Relaxed structures from a DFT study of CH3C(O)N adsorbed on Cu(111)

They can include metastable forms and reference structures, such as a clean host or a free molecule. Learned potentials proposed many of the starting structures, and made any amorphous part.

A slab (C2Cu64H3NO), relaxed in rev-vdW-DF2 with the first 32 atoms held:
71
Lattice="10.2041 0 0 -5.102 8.837 0 0 0 25" pbc="T T F"
Cu 1.276 0.736 6
Cu 3.826 0.736 6
Cu 6.378 0.736 6
Cu 8.929 0.736 6
Cu 0 2.946 6
Cu 2.551 2.946 6
Cu 5.102 2.946 6
Cu 7.653 2.946 6
Cu -1.276 5.155 6
Cu 1.275 5.155 6
Cu 3.826 5.155 6
Cu 6.378 5.155 6
Cu -2.551 7.364 6
Cu 0 7.364 6
Cu 2.551 7.364 6
Cu 5.102 7.364 6
Cu 0 0 8.083
Cu 2.551 0 8.083
Cu 5.102 0 8.083
Cu 7.653 0 8.083
Cu -1.276 2.209 8.083
Cu 1.275 2.209 8.083
Cu 3.826 2.209 8.083
Cu 6.378 2.209 8.083
Cu -2.551 4.418 8.083
Cu 0 4.418 8.083
Cu 2.551 4.418 8.083
Cu 5.102 4.418 8.083
Cu -3.827 6.628 8.083
Cu -1.276 6.628 8.083
Cu 1.276 6.628 8.083
Cu 3.826 6.628 8.083
Cu 5.079 1.5 10.132
Cu 7.623 1.501 10.135
Cu -1.301 3.688 10.141
Cu 1.249 3.693 10.149
Cu 3.8 3.689 10.143
Cu -2.585 5.896 10.144
Cu -0.025 5.909 10.141
Cu 2.528 5.906 10.142
Cu 5.088 5.893 10.149
Cu -1.299 8.122 10.139
Cu 1.249 8.131 10.127
Cu 3.802 8.115 10.138
Cu 0 1.469 10.193
Cu 2.503 1.474 10.195
Cu 6.348 3.736 10.205
Cu -3.852 8.125 10.158
Cu -2.49 7.41 12.143
Cu 3.835 0.782 12.193
Cu 6.345 0.766 12.206
Cu 8.855 0.776 12.193
Cu -0.033 2.965 12.211
Cu 2.516 2.967 12.212
Cu 5.067 2.969 12.211
Cu 7.621 2.971 12.214
Cu -1.271 5.147 12.177
Cu 3.754 5.142 12.182
Cu 1.242 5.173 12.213
Cu -0.006 7.388 12.182
Cu 2.488 7.389 12.185
Cu 4.971 7.392 12.154
Cu 1.249 0.77 12.412
Cu 6.337 5.135 12.424
N -3.846 6.814 13.415
O 1.227 0.073 14.37
C -3.89 7.638 14.483
H 5.385 6.357 15.926
C -3.954 7.033 15.86
H -3.055 6.423 16.032
H -4.027 7.814 16.623

A slab (C2Cu64H3NO), relaxed in rev-vdW-DF2 with the first 32 atoms held:
71
Lattice="10.2041 0 0 -5.102 8.837 0 0 0 25" pbc="T T F"
Cu 1.276 0.736 6
Cu 3.826 0.736 6
Cu 6.378 0.736 6
Cu 8.929 0.736 6
Cu 0 2.946 6
Cu 2.551 2.946 6
Cu 5.102 2.946 6
Cu 7.653 2.946 6
Cu -1.276 5.155 6
Cu 1.275 5.155 6
Cu 3.826 5.155 6
Cu 6.378 5.155 6
Cu -2.551 7.364 6
Cu 0 7.364 6
Cu 2.551 7.364 6
Cu 5.102 7.364 6
Cu 0 0 8.083
Cu 2.551 0 8.083
Cu 5.102 0 8.083
Cu 7.653 0 8.083
Cu -1.276 2.209 8.083
Cu 1.275 2.209 8.083
Cu 3.826 2.209 8.083
Cu 6.378 2.209 8.083
Cu -2.551 4.418 8.083
Cu 0 4.418 8.083
Cu 2.551 4.418 8.083
Cu 5.102 4.418 8.083
Cu -3.827 6.628 8.083
Cu -1.276 6.628 8.083
Cu 1.276 6.628 8.083
Cu 3.826 6.628 8.083
Cu -0.009 1.485 10.149
Cu 5.062 1.485 10.135
Cu 7.628 1.487 10.138
Cu -1.3 3.694 10.142
Cu 1.256 3.702 10.143
Cu 3.791 3.689 10.132
Cu 6.337 3.69 10.127
Cu -2.579 5.904 10.141
Cu -0.023 5.909 10.149
Cu 5.072 5.902 10.139
Cu -3.848 8.127 10.145
Cu -1.294 8.119 10.141
Cu 2.489 1.471 10.205
Cu 2.526 5.933 10.195
Cu 1.278 8.102 10.193
Cu 3.792 8.111 10.158
Cu 5.093 7.289 12.144
Cu 3.788 0.751 12.214
Cu 6.306 0.78 12.193
Cu 8.838 0.836 12.154
Cu -0.025 3.015 12.182
Cu 2.513 2.965 12.211
Cu 5.06 2.959 12.206
Cu 7.6 2.988 12.185
Cu 3.791 5.125 12.193
Cu 6.354 5.148 12.182
Cu -1.309 5.175 12.213
Cu 1.239 5.175 12.212
Cu -2.542 7.364 12.177
Cu -0.034 7.383 12.211
Cu 1.272 0.782 12.424
Cu 2.508 7.37 12.412
N 4.929 8.761 13.416
O 3.1 7.739 14.37
C 4.192 8.39 14.483
H -0.394 1.024 15.946
C 4.674 8.764 15.859
H -4.504 8.398 16.006
H 4.011 8.352 16.627

A slab (C2Cu64H3NO), relaxed in rev-vdW-DF2 with the first 32 atoms held:
71
Lattice="10.2041 0 0 -5.102 8.837 0 0 0 25" pbc="T T F"
Cu 1.276 0.736 6
Cu 3.826 0.736 6
Cu 6.378 0.736 6
Cu 8.929 0.736 6
Cu 0 2.946 6
Cu 2.551 2.946 6
Cu 5.102 2.946 6
Cu 7.653 2.946 6
Cu -1.276 5.155 6
Cu 1.275 5.155 6
Cu 3.826 5.155 6
Cu 6.378 5.155 6
Cu -2.551 7.364 6
Cu 0 7.364 6
Cu 2.551 7.364 6
Cu 5.102 7.364 6
Cu 0 0 8.083
Cu 2.551 0 8.083
Cu 5.102 0 8.083
Cu 7.653 0 8.083
Cu -1.276 2.209 8.083
Cu 1.275 2.209 8.083
Cu 3.826 2.209 8.083
Cu 6.378 2.209 8.083
Cu -2.551 4.418 8.083
Cu 0 4.418 8.083
Cu 2.551 4.418 8.083
Cu 5.102 4.418 8.083
Cu -3.827 6.628 8.083
Cu -1.276 6.628 8.083
Cu 1.276 6.628 8.083
Cu 3.826 6.628 8.083
Cu -0.026 1.48 10.143
Cu 5.077 1.479 10.14
Cu 7.627 1.485 10.149
Cu -1.298 3.697 10.142
Cu 1.261 3.684 10.15
Cu 3.793 3.687 10.144
Cu 6.353 3.7 10.14
Cu -2.577 5.922 10.127
Cu -0.024 5.906 10.138
Cu 5.078 5.913 10.139
Cu -3.85 8.128 10.132
Cu -1.305 8.129 10.135
Cu 2.522 1.527 10.205
Cu 2.525 5.916 10.158
Cu 1.276 8.097 10.193
Cu 3.779 8.102 10.194
Cu 3.887 5.2 12.143
Cu 1.24 0.76 12.211
Cu 3.795 0.762 12.214
Cu 6.345 0.757 12.211
Cu 8.894 0.758 12.212
Cu -0.072 2.933 12.182
Cu 5.107 2.938 12.177
Cu 7.62 2.965 12.213
Cu -1.339 5.18 12.185
Cu 1.144 5.184 12.155
Cu 6.372 5.179 12.182
Cu -2.584 7.394 12.206
Cu -0.074 7.405 12.193
Cu 5.111 7.41 12.193
Cu 2.512 2.926 12.424
Cu 2.525 7.398 12.412
N 2.53 4.605 13.416
O 2.509 6.701 14.369
C 2.498 5.43 14.483
H 1.657 4.083 15.926
C 2.464 4.827 15.862
H 3.41 4.294 16.045
H 2.328 5.604 16.621

A slab (C2Cu64H3NO), relaxed in rev-vdW-DF2 with the first 32 atoms held:
71
Lattice="10.2041 0 0 -5.102 8.837 0 0 0 25" pbc="T T F"
Cu 1.276 0.736 6
Cu 3.826 0.736 6
Cu 6.378 0.736 6
Cu 8.929 0.736 6
Cu 0 2.946 6
Cu 2.551 2.946 6
Cu 5.102 2.946 6
Cu 7.653 2.946 6
Cu -1.276 5.155 6
Cu 1.275 5.155 6
Cu 3.826 5.155 6
Cu 6.378 5.155 6
Cu -2.551 7.364 6
Cu 0 7.364 6
Cu 2.551 7.364 6
Cu 5.102 7.364 6
Cu 0 0 8.083
Cu 2.551 0 8.083
Cu 5.102 0 8.083
Cu 7.653 0 8.083
Cu -1.276 2.209 8.083
Cu 1.275 2.209 8.083
Cu 3.826 2.209 8.083
Cu 6.378 2.209 8.083
Cu -2.551 4.418 8.083
Cu 0 4.418 8.083
Cu 2.551 4.418 8.083
Cu 5.102 4.418 8.083
Cu -3.827 6.628 8.083
Cu -1.276 6.628 8.083
Cu 1.276 6.628 8.083
Cu 3.826 6.628 8.083
Cu -0.036 1.483 10.136
Cu 2.526 1.489 10.133
Cu -1.311 3.692 10.132
Cu 1.239 3.69 10.129
Cu 3.804 3.699 10.145
Cu 6.356 3.704 10.143
Cu -0.025 5.901 10.133
Cu 2.528 5.905 10.144
Cu 5.08 5.908 10.149
Cu -1.308 8.113 10.129
Cu 3.81 8.118 10.141
Cu 5.09 1.485 10.17
Cu 7.592 1.47 10.195
Cu -2.573 5.934 10.193
Cu -3.821 8.105 10.193
Cu 1.25 8.128 10.167
Cu -0.017 7.306 12.147
Cu 8.895 0.748 12.206
Cu 1.194 0.782 12.19
Cu 3.746 0.824 12.158
Cu -0.04 2.962 12.203
Cu 2.505 2.986 12.182
Cu 5.072 3.006 12.188
Cu 7.614 2.969 12.204
Cu -1.313 5.117 12.191
Cu 1.254 5.154 12.185
Cu 3.796 5.178 12.216
Cu 6.343 5.183 12.214
Cu 2.549 7.365 12.186
Cu 5.077 7.381 12.216
Cu 6.361 0.768 12.408
Cu -2.609 7.358 12.456
N -1.156 8.215 13.458
O 5.795 0.416 14.361
C -0.405 8.612 14.502
C -0.875 8.288 15.895
H -0.93 7.196 16.016
H -1.892 8.68 16.043
H -0.195 8.71 16.642

A slab (C2Cu64H3NO), relaxed in rev-vdW-DF2 with the first 32 atoms held:
71
Lattice="10.2041 0 0 -5.102 8.837 0 0 0 25" pbc="T T F"
Cu 1.276 0.736 6
Cu 3.826 0.736 6
Cu 6.378 0.736 6
Cu 8.929 0.736 6
Cu 0 2.946 6
Cu 2.551 2.946 6
Cu 5.102 2.946 6
Cu 7.653 2.946 6
Cu -1.276 5.155 6
Cu 1.275 5.155 6
Cu 3.826 5.155 6
Cu 6.378 5.155 6
Cu -2.551 7.364 6
Cu 0 7.364 6
Cu 2.551 7.364 6
Cu 5.102 7.364 6
Cu 0 0 8.083
Cu 2.551 0 8.083
Cu 5.102 0 8.083
Cu 7.653 0 8.083
Cu -1.276 2.209 8.083
Cu 1.275 2.209 8.083
Cu 3.826 2.209 8.083
Cu 6.378 2.209 8.083
Cu -2.551 4.418 8.083
Cu 0 4.418 8.083
Cu 2.551 4.418 8.083
Cu 5.102 4.418 8.083
Cu -3.827 6.628 8.083
Cu -1.276 6.628 8.083
Cu 1.276 6.628 8.083
Cu 3.826 6.628 8.083
Cu -0.022 1.495 10.143
Cu 2.516 1.483 10.133
Cu 5.066 1.481 10.129
Cu 7.63 1.49 10.145
Cu -1.298 3.699 10.149
Cu 3.802 3.692 10.133
Cu 6.355 3.696 10.144
Cu -2.567 5.909 10.141
Cu 2.519 5.904 10.129
Cu -1.312 8.111 10.136
Cu 1.251 8.117 10.132
Cu 1.253 3.724 10.193
Cu 0.006 5.896 10.193
Cu 5.076 5.918 10.167
Cu -3.888 8.098 10.195
Cu 3.814 8.113 10.17
Cu 3.809 5.097 12.147
Cu 1.237 0.76 12.204
Cu 3.786 0.753 12.203
Cu 6.331 0.777 12.182
Cu 8.899 0.797 12.188
Cu 2.513 2.908 12.191
Cu 5.081 2.945 12.185
Cu -0.034 2.974 12.214
Cu 7.622 2.969 12.216
Cu -1.301 5.172 12.216
Cu 6.375 5.156 12.186
Cu -2.585 7.376 12.206
Cu -0.081 7.41 12.19
Cu 2.471 7.453 12.157
Cu 5.085 7.396 12.407
Cu 1.218 5.15 12.456
N 2.67 6.008 13.458
O 4.52 7.044 14.36
C 3.423 6.402 14.501
C 2.95 6.083 15.895
H 2.741 5.008 15.981
H 2.004 6.612 16.086
H 3.697 6.386 16.636
